Relaxed surfaces of PdO2 (Pnnm)

Miller indices refer to the conventional cell with roughly a = 4.5 Å, b = 4.5 Å, c = 3.1 Å. A slab's termination, or an adsorbate's site, needn't be the most stable one. Unless it was free, the lattice is the bulk crystal's, which may come from another functional.

A (110) slab (12 O and 6 Pd atoms), relaxed in RPBE:
18
Lattice="3.1505 0 0 0 6.5137 0 0 0 23.2795" pbc="T T F"
O 0 6.452 7.113
O 1.575 4.359 7.992
O 1.575 1.897 8.184
Pd 0 3.14 8.399
Pd 1.575 6.379 8.35
O 0 6.166 9.625
O 0 3.498 10.389
O 1.575 1.254 11.262
Pd 0 0.003 11.64
Pd 1.575 3.26 11.64
O 1.575 5.266 12.018
O 0 3.022 12.89
O 0 0.354 13.654
Pd 1.575 0.141 14.929
Pd 0 3.379 14.881
O 1.575 4.623 15.095
O 1.575 2.161 15.288
O 0 0.068 16.166

A (110) slab with OH added as an adsorbate (1 H, 25 O and 12 Pd atoms), relaxed in RPBE with the first 20 atoms held:
38
Lattice="6.3009 0 0 0 6.5137 0 0 0 23.2795" pbc="T T F"
O 0 6.452 5.863
O 3.15 6.452 5.863
O 1.575 4.359 6.742
O 4.726 4.359 6.742
O 1.575 1.897 6.934
O 4.726 1.897 6.934
Pd 0 3.14 7.149
Pd 3.15 3.14 7.149
Pd 1.575 6.379 7.1
Pd 4.726 6.379 7.1
O 0 6.166 8.375
O 3.15 6.166 8.375
O 0 3.498 9.139
O 3.15 3.498 9.139
O 1.575 1.254 10.012
O 4.726 1.254 10.012
Pd 0 0.003 10.39
Pd 3.15 0.003 10.39
Pd 1.575 3.26 10.39
Pd 4.726 3.26 10.39
O 1.575 5.27 10.77
O 4.726 5.27 10.768
O 6.299 3.006 11.624
O 3.15 3.075 11.644
O 6.288 0.322 12.438
O 3.148 0.426 12.396
Pd 6.3 3.384 13.617
Pd 1.593 0.146 13.698
Pd 4.67 0.118 13.679
Pd 3.137 3.373 13.681
O 4.704 4.616 13.842
O 1.57 4.629 13.854
O 4.736 2.136 14.079
O 1.559 2.156 14.069
O 3.139 0.078 14.935
O 6.266 6.443 15.089
H 5.653 1.577 15.798
O 6.18 0.827 16.175

A (110) slab with OH added as an adsorbate (1 H, 25 O and 12 Pd atoms), relaxed in RPBE with the first 20 atoms held:
38
Lattice="6.3009 0 0 0 6.5137 0 0 0 23.2795" pbc="T T F"
O 0 6.452 5.863
O 3.15 6.452 5.863
O 1.575 4.359 6.742
O 4.726 4.359 6.742
O 1.575 1.897 6.934
O 4.726 1.897 6.934
Pd 0 3.14 7.149
Pd 3.15 3.14 7.149
Pd 1.575 6.379 7.1
Pd 4.726 6.379 7.1
O 0 6.166 8.375
O 3.15 6.166 8.375
O 0 3.498 9.139
O 3.15 3.498 9.139
O 1.575 1.254 10.012
O 4.726 1.254 10.012
Pd 0 0.003 10.39
Pd 3.15 0.003 10.39
Pd 1.575 3.26 10.39
Pd 4.726 3.26 10.39
O 1.575 5.276 10.73
O 4.726 5.276 10.73
O 0 2.977 11.642
O 3.15 2.976 11.63
O 0 0.375 12.396
O 3.15 0.364 12.393
O 1.563 4.569 13.357
O 4.738 4.569 13.356
Pd 3.151 3.313 13.613
Pd 1.578 0.074 13.654
Pd 4.723 0.074 13.654
Pd 0 3.345 13.72
O 1.61 2.1 14.064
O 4.692 2.1 14.063
O -0.001 6.429 14.885
O 3.151 6.378 14.87
O 0 3.659 15.655
H 6.298 4.644 15.73

A (110) slab with O2H added as an adsorbate (1 H, 26 O and 12 Pd atoms), relaxed in RPBE with the first 20 atoms held:
39
Lattice="6.3009 0 0 0 6.5137 0 0 0 23.2795" pbc="T T F"
O 0 6.452 5.863
O 3.15 6.452 5.863
O 1.575 4.359 6.742
O 4.726 4.359 6.742
O 1.575 1.897 6.934
O 4.726 1.897 6.934
Pd 0 3.14 7.149
Pd 3.15 3.14 7.149
Pd 1.575 6.379 7.1
Pd 4.726 6.379 7.1
O 0 6.166 8.375
O 3.15 6.166 8.375
O 0 3.498 9.139
O 3.15 3.498 9.139
O 1.575 1.254 10.012
O 4.726 1.254 10.012
Pd 0 0.003 10.39
Pd 3.15 0.003 10.39
Pd 1.575 3.26 10.39
Pd 4.726 3.26 10.39
O 1.575 5.27 10.773
O 4.725 5.268 10.767
O 6.299 3.01 11.627
O 3.149 3.051 11.637
O 6.282 0.326 12.438
O 3.155 0.413 12.404
Pd 6.286 3.348 13.621
Pd 1.592 0.106 13.684
Pd 4.669 0.115 13.699
Pd 3.136 3.345 13.653
O 1.569 4.591 13.834
O 4.7 4.598 13.846
O 1.56 2.123 14.047
O 4.712 2.129 14.057
O 3.124 0.047 14.951
O 0.027 6.39 15.069
O 0.079 0.794 16.175
H 1.745 0.307 16.927
O 0.816 0.127 17.206

A (110) slab with O2H added as an adsorbate (1 H, 26 O and 12 Pd atoms), relaxed in RPBE with the first 20 atoms held:
39
Lattice="6.3009 0 0 0 6.5137 0 0 0 23.2795" pbc="T T F"
O 0 6.452 5.863
O 3.15 6.452 5.863
O 1.575 4.359 6.742
O 4.726 4.359 6.742
O 1.575 1.897 6.934
O 4.726 1.897 6.934
Pd 0 3.14 7.149
Pd 3.15 3.14 7.149
Pd 1.575 6.379 7.1
Pd 4.726 6.379 7.1
O 0 6.166 8.375
O 3.15 6.166 8.375
O 0 3.498 9.139
O 3.15 3.498 9.139
O 1.575 1.254 10.012
O 4.726 1.254 10.012
Pd 0 0.003 10.39
Pd 3.15 0.003 10.39
Pd 1.575 3.26 10.39
Pd 4.726 3.26 10.39
O 1.575 5.27 10.772
O 4.725 5.269 10.769
O 6.3 3.015 11.627
O 3.149 3.055 11.639
O 6.286 0.333 12.44
O 3.153 0.403 12.406
Pd 6.288 3.361 13.62
Pd 1.598 0.123 13.691
Pd 4.672 0.121 13.703
Pd 3.138 3.365 13.655
O 1.564 4.614 13.857
O 4.711 4.612 13.865
O 1.568 2.145 14.039
O 4.708 2.143 14.045
O 3.129 0.062 14.953
O 0.017 0.186 15.085
O 0.056 5.727 16.124
H 1.516 6.349 17.155
O 0.545 6.402 17.299
